Relaxed structures: P4/nmm BiOCl(001) on R-3m Sr2NI(11-20)

7 cells of BiOCl(001) on 2 of Sr2NI(11-20), with [210] along [2-201]; the film is strained by +3.3% and −2.4% in the plane and −0.1% along its normal. The learned potential PET-MAD placed the film on the substrate, for up to three pairs of terminations. DFT then relaxed up to 6 Å on each side of the interface, with the rest of the substrate held and the rest of the film rigid, and the same atoms of each slab alone.

The interface (42 Bi, 42 Cl, 18 I, 18 N, 42 O and 36 Sr atoms), relaxed in r2SCAN+rVV10:
198
Lattice="-4.622 7.7118 0 -9.2439 -7.7118 0 0 0 53.76" pbc="T T F"
I -9.245 3.849 7.192
I -2.312 3.849 7.192
Sr -8.925 -1.203 7.72
Sr -1.992 -1.203 7.72
Sr -11.874 1.201 7.721
Sr -4.941 1.201 7.721
N -6.94 0.003 8.182
N -0.007 0.003 8.182
I -8.092 -3.857 9.544
N -10.405 0.005 9.515
N -3.472 0.005 9.515
I -5.781 3.855 9.544
Sr -12.643 -1.416 9.682
Sr -5.71 -1.416 9.682
Sr -8.163 1.419 9.68
Sr -1.23 1.419 9.68
I -4.624 -3.858 11.676
Sr -9.191 -1.288 11.654
Sr -2.258 -1.288 11.654
Sr -11.611 1.29 11.654
Sr -4.678 1.29 11.654
I -2.313 3.854 11.676
N -6.934 -0.001 11.786
N -0.001 -0.001 11.786
I -8.088 -3.856 13.66
Sr -12.71 -1.314 13.66
Sr -5.777 -1.314 13.66
N -10.399 0 13.66
N -3.466 0 13.66
Sr -8.088 1.314 13.66
Sr -1.155 1.315 13.66
I -5.777 3.856 13.66
I -4.622 -3.856 15.661
Sr -9.244 -1.314 15.661
Sr -2.311 -1.315 15.661
N -6.933 0 15.661
N 0 0 15.661
Sr -11.555 1.314 15.661
Sr -4.622 1.315 15.661
I -2.311 3.856 15.661
I -8.088 -3.856 17.663
Sr -12.71 -1.314 17.663
Sr -5.777 -1.314 17.663
N -10.399 0 17.663
N -3.466 0 17.663
Sr -8.088 1.314 17.663
Sr -1.155 1.315 17.663
I -5.777 3.856 17.663
N -6.932 -0.016 19.521
N -0.003 -0.002 19.531
I -11.541 -3.856 19.606
I -9.227 3.864 19.62
Sr -9.186 -1.275 19.729
Sr -2.275 -1.287 19.689
Sr -11.615 1.287 19.722
Sr -4.681 1.31 19.693
Sr -12.596 -1.454 21.645
Sr -5.74 -1.377 21.583
Sr -1.25 1.417 21.623
N -3.498 0.026 21.745
I -8.008 -3.909 21.804
N -10.423 -0.004 21.818
Sr -8.307 1.505 21.765
I -5.756 3.831 21.82
N -6.99 0.032 23.091
N -4.662 7.653 23.076
Sr -2.059 -1.249 23.599
Sr -4.969 1.174 23.646
Sr -8.94 -1.265 23.707
I -11.345 -3.835 23.797
Sr -11.994 1.1 23.81
I -4.643 -3.525 23.914
Cl -10.632 -0.519 26.352
Cl -9.241 -6.15 26.612
Cl -7.473 -2.81 26.581
Cl -5.282 0.457 26.601
Cl -6.68 5.964 26.623
Cl -8.599 2.514 26.829
Cl -3.518 3.729 26.859
Bi -9.968 -3.441 28.066
Bi -4.705 -2.341 28.083
Bi -8.001 -0.094 28.087
Bi -2.729 1.008 28.119
Bi -11.304 2.095 28.099
Bi -6.025 3.182 28.131
Bi -4.059 6.493 28.093
O -8.341 -4.508 29.279
O -5.706 -3.962 29.33
O -11.639 -2.292 29.278
O -9.015 -1.765 29.302
O -6.343 -1.231 29.278
O -3.715 -0.678 29.304
O -1.066 -0.107 29.297
O -12.287 0.438 29.314
O -9.663 0.962 29.298
O -4.371 2.064 29.335
O -1.716 2.648 29.338
O -7.693 4.308 29.315
O -5.056 4.877 29.349
O -6.999 1.498 29.366
Bi -9.321 -6.176 30.571
Bi -7.353 -2.855 30.557
Bi -10.647 -0.675 30.568
Bi -5.362 0.416 30.59
Bi -8.669 2.631 30.575
Bi -3.376 3.76 30.565
Bi -6.693 5.952 30.583
Cl -9.988 -3.419 31.88
Cl -4.705 -2.318 31.88
Cl -8.007 -0.114 31.88
Cl -2.725 0.987 31.88
Cl -11.308 2.089 31.88
Cl -6.026 3.191 31.88
Cl -4.045 6.496 31.88
Cl -9.328 -6.175 34.056
Cl -7.347 -2.869 34.056
Cl -10.648 -0.666 34.056
Cl -5.366 0.436 34.056
Cl -8.668 2.639 34.056
Cl -3.385 3.741 34.056
Cl -6.687 5.944 34.056
Bi -9.992 -3.418 35.387
Bi -4.71 -2.317 35.387
Bi -8.011 -0.113 35.387
Bi -2.729 0.988 35.387
Bi -11.312 2.09 35.387
Bi -6.03 3.192 35.387
Bi -4.049 6.497 35.387
O -8.338 -4.522 36.628
O -11.64 -2.319 36.628
O -6.358 -1.217 36.628
O -1.075 -0.115 36.628
O -9.659 0.987 36.628
O -4.377 2.088 36.628
O -7.678 4.292 36.628
O -5.698 -3.971 36.653
O -9 -1.767 36.653
O -3.718 -0.665 36.653
O -12.301 0.436 36.653
O -7.019 1.538 36.653
O -1.737 2.64 36.653
O -5.038 4.843 36.653
Bi -9.327 -6.173 37.893
Bi -7.347 -2.868 37.893
Bi -10.648 -0.665 37.893
Bi -5.366 0.437 37.893
Bi -8.667 2.64 37.893
Bi -3.385 3.742 37.893
Bi -6.686 5.946 37.893
Cl -9.988 -3.419 39.223
Cl -4.705 -2.318 39.223
Cl -8.007 -0.114 39.223
Cl -2.725 0.987 39.223
Cl -11.308 2.089 39.223
Cl -6.026 3.191 39.223
Cl -4.045 6.496 39.223
Cl -9.328 -6.175 41.399
Cl -7.347 -2.869 41.399
Cl -10.648 -0.666 41.399
Cl -5.366 0.436 41.399
Cl -8.668 2.639 41.399
Cl -3.385 3.741 41.399
Cl -6.687 5.944 41.399
Bi -9.997 -3.409 42.735
Bi -4.715 -2.307 42.735
Bi -8.016 -0.104 42.735
Bi -2.734 0.998 42.735
Bi -11.317 2.1 42.735
Bi -6.035 3.201 42.735
Bi -4.054 6.506 42.735
O -8.341 -4.515 43.964
O -5.701 -3.964 43.992
O -11.643 -2.312 43.964
O -9.003 -1.76 43.992
O -6.36 -1.21 43.964
O -3.72 -0.659 43.992
O -1.078 -0.108 43.964
O -12.304 0.443 43.992
O -9.662 0.994 43.964
O -7.022 1.545 43.992
O -4.38 2.095 43.964
O -1.74 2.646 43.992
O -7.681 4.299 43.964
O -5.041 4.85 43.992
Bi -9.333 -6.168 45.223
Bi -7.352 -2.863 45.223
Bi -10.653 -0.66 45.223
Bi -5.371 0.442 45.223
Bi -8.673 2.645 45.223
Bi -3.39 3.747 45.223
Bi -6.692 5.95 45.223
Cl -9.991 -3.411 46.594
Cl -4.708 -2.31 46.594
Cl -8.01 -0.106 46.594
Cl -2.727 0.995 46.594
Cl -11.311 2.097 46.594
Cl -6.029 3.199 46.594
Cl -4.048 6.504 46.594

The strained slab of P4/nmm BiOCl(001) alone (42 Bi, 42 Cl and 42 O atoms), relaxed in r2SCAN+rVV10:
126
Lattice="-4.622 7.7118 0 -9.2439 -7.7118 0 0 0 33.6" pbc="T T F"
Cl -9.319 -6.169 6.845
Cl -7.338 -2.864 6.845
Cl -10.639 -0.661 6.845
Cl -5.357 0.441 6.845
Cl -8.658 2.644 6.845
Cl -3.376 3.746 6.845
Cl -6.678 5.949 6.845
Bi -9.984 -3.414 8.215
Bi -4.701 -2.312 8.215
Bi -8.003 -0.109 8.215
Bi -2.72 0.993 8.215
Bi -11.304 2.094 8.215
Bi -6.022 3.196 8.215
Bi -4.041 6.501 8.215
O -8.331 -4.516 9.448
O -11.632 -2.313 9.448
O -6.35 -1.211 9.448
O -1.068 -0.109 9.448
O -9.652 0.992 9.448
O -4.369 2.094 9.448
O -7.671 4.297 9.448
O -5.689 -3.966 9.475
O -8.99 -1.763 9.475
O -3.708 -0.661 9.475
O -12.292 0.441 9.475
O -7.009 1.543 9.475
O -1.727 2.644 9.475
O -5.029 4.848 9.475
Bi -9.324 -6.165 10.705
Bi -7.343 -2.859 10.705
Bi -10.645 -0.656 10.705
Bi -5.362 0.446 10.705
Bi -8.664 2.649 10.705
Bi -3.382 3.751 10.705
Bi -6.683 5.954 10.705
Cl -9.977 -3.421 12.041
Cl -4.695 -2.319 12.041
Cl -7.997 -0.116 12.041
Cl -2.714 0.986 12.041
Cl -11.298 2.088 12.041
Cl -6.016 3.189 12.041
Cl -4.035 6.494 12.041
Cl -9.318 -6.176 14.217
Cl -7.337 -2.871 14.217
Cl -10.638 -0.667 14.217
Cl -5.356 0.434 14.217
Cl -8.657 2.638 14.217
Cl -3.375 3.739 14.217
Cl -6.676 5.943 14.217
Bi -9.981 -3.42 15.549
Bi -4.699 -2.318 15.549
Bi -8.001 -0.115 15.549
Bi -2.718 0.987 15.549
Bi -11.302 2.089 15.549
Bi -6.02 3.19 15.549
Bi -4.039 6.495 15.549
O -8.328 -4.523 16.79
O -5.688 -3.972 16.814
O -11.63 -2.32 16.79
O -8.99 -1.769 16.814
O -6.347 -1.218 16.79
O -3.707 -0.667 16.814
O -1.065 -0.116 16.79
O -12.291 0.435 16.814
O -9.649 0.985 16.79
O -7.009 1.537 16.814
O -4.367 2.087 16.79
O -1.726 2.638 16.814
O -7.668 4.29 16.79
O -5.028 4.842 16.814
Bi -9.317 -6.174 18.054
Bi -7.336 -2.869 18.054
Bi -10.638 -0.666 18.054
Bi -5.355 0.436 18.054
Bi -8.657 2.639 18.054
Bi -3.374 3.741 18.054
Bi -6.676 5.944 18.054
Cl -9.977 -3.421 19.385
Cl -4.695 -2.319 19.385
Cl -7.997 -0.116 19.385
Cl -2.714 0.986 19.385
Cl -11.298 2.088 19.385
Cl -6.016 3.189 19.385
Cl -4.035 6.494 19.385
Cl -9.318 -6.176 21.56
Cl -7.337 -2.871 21.56
Cl -10.638 -0.667 21.56
Cl -5.356 0.434 21.56
Cl -8.657 2.638 21.56
Cl -3.375 3.739 21.56
Cl -6.676 5.943 21.56
Bi -9.987 -3.41 22.896
Bi -4.704 -2.308 22.896
Bi -8.006 -0.105 22.896
Bi -2.724 0.997 22.896
Bi -11.307 2.099 22.896
Bi -6.025 3.2 22.896
Bi -4.044 6.505 22.896
O -8.331 -4.516 24.125
O -11.632 -2.313 24.125
O -6.35 -1.211 24.125
O -1.068 -0.109 24.125
O -9.652 0.992 24.125
O -4.369 2.094 24.125
O -7.671 4.297 24.125
O -5.691 -3.965 24.153
O -8.992 -1.762 24.153
O -3.71 -0.66 24.153
O -12.294 0.442 24.153
O -7.011 1.543 24.153
O -1.729 2.645 24.153
O -5.031 4.848 24.153
Bi -9.323 -6.17 25.384
Bi -7.342 -2.865 25.384
Bi -10.643 -0.661 25.384
Bi -5.361 0.44 25.384
Bi -8.662 2.644 25.384
Bi -3.38 3.745 25.384
Bi -6.682 5.949 25.384
Cl -9.98 -3.413 26.755
Cl -4.698 -2.311 26.755
Cl -7.999 -0.108 26.755
Cl -2.717 0.994 26.755
Cl -11.301 2.096 26.755
Cl -6.019 3.197 26.755
Cl -4.038 6.503 26.755
